Relaxed surfaces of CTi2Pt2 (P-3m1)

Miller indices refer to the conventional cell with roughly a = 3.0 Å, c = 8.7 Å. A slab's termination, or an adsorbate's site, needn't be the most stable one. Unless it was free, the lattice is the bulk crystal's, which may come from another functional.

A (0001) slab (1 C, 2 Pt and 2 Ti atoms), relaxed in r2SCAN:
5
Lattice="2.952 0 0 -1.476 2.5565 0 0 0 21.2776" pbc="T T F"
Pt 0 1.704 7.387
Ti 1.476 0.852 9.441
C 0 0 10.639
Ti 0 1.704 11.836
Pt 1.476 0.852 13.891

A (0001) slab with F added as an adsorbate (7 C, 1 F, 14 Pt and 14 Ti atoms), relaxed in r2SCAN with the first 21 atoms held:
36
Lattice="-1.476 7.6695 0 -7.38 2.5565 0 0 0 21.2776" pbc="T T F"
Pt -2.952 1.704 6.137
Pt -7.38 4.261 6.137
Pt -4.428 4.261 6.137
Pt -1.476 4.261 6.137
Pt -5.904 6.817 6.137
Pt -2.952 6.817 6.137
Pt -7.38 9.374 6.137
Ti -1.476 0.852 8.191
Ti -5.904 3.409 8.191
Ti -2.952 3.409 8.191
Ti -7.38 5.965 8.191
Ti -4.428 5.965 8.191
Ti -1.476 5.965 8.191
Ti -5.904 8.522 8.191
C 0 0 9.389
C -4.428 2.556 9.389
C -1.476 2.556 9.389
C -5.904 5.113 9.389
C -2.952 5.113 9.389
C -7.38 7.669 9.389
C -4.428 7.669 9.389
Ti -2.948 1.704 10.585
Ti -4.446 4.249 10.6
Ti -7.36 4.251 10.6
Ti -1.476 4.261 10.586
Ti -5.906 6.821 10.585
Ti -2.954 6.814 10.585
Ti -7.381 9.396 10.6
Pt -1.495 0.868 12.631
Pt -5.904 3.409 12.617
Pt -2.936 3.402 12.628
Pt -7.382 5.982 12.628
Pt -4.404 5.974 12.631
Pt -1.49 5.955 12.628
Pt -5.908 8.497 12.631
F -5.904 3.409 14.645

A (0001) slab with F added as an adsorbate (7 C, 1 F, 14 Pt and 14 Ti atoms), relaxed in r2SCAN with the first 21 atoms held:
36
Lattice="-1.476 7.6695 0 -7.38 2.5565 0 0 0 21.2776" pbc="T T F"
Pt -2.952 1.704 6.137
Pt -7.38 4.261 6.137
Pt -4.428 4.261 6.137
Pt -1.476 4.261 6.137
Pt -5.904 6.817 6.137
Pt -2.952 6.817 6.137
Pt -7.38 9.374 6.137
Ti -1.476 0.852 8.191
Ti -5.904 3.409 8.191
Ti -2.952 3.409 8.191
Ti -7.38 5.965 8.191
Ti -4.428 5.965 8.191
Ti -1.476 5.965 8.191
Ti -5.904 8.522 8.191
C 0 0 9.389
C -4.428 2.556 9.389
C -1.476 2.556 9.389
C -5.904 5.113 9.389
C -2.952 5.113 9.389
C -7.38 7.669 9.389
C -4.428 7.669 9.389
Ti -2.937 1.698 10.601
Ti -7.382 4.26 10.581
Ti -4.441 4.251 10.601
Ti -1.478 4.277 10.601
Ti -5.904 6.817 10.588
Ti -2.95 6.816 10.581
Ti -7.379 9.376 10.581
Pt -1.449 0.841 12.617
Pt -5.927 3.391 12.617
Pt -2.952 3.409 12.633
Pt -7.375 5.955 12.625
Pt -4.421 5.975 12.625
Pt -1.48 5.994 12.617
Pt -5.915 8.523 12.625
F 0 0 14.382
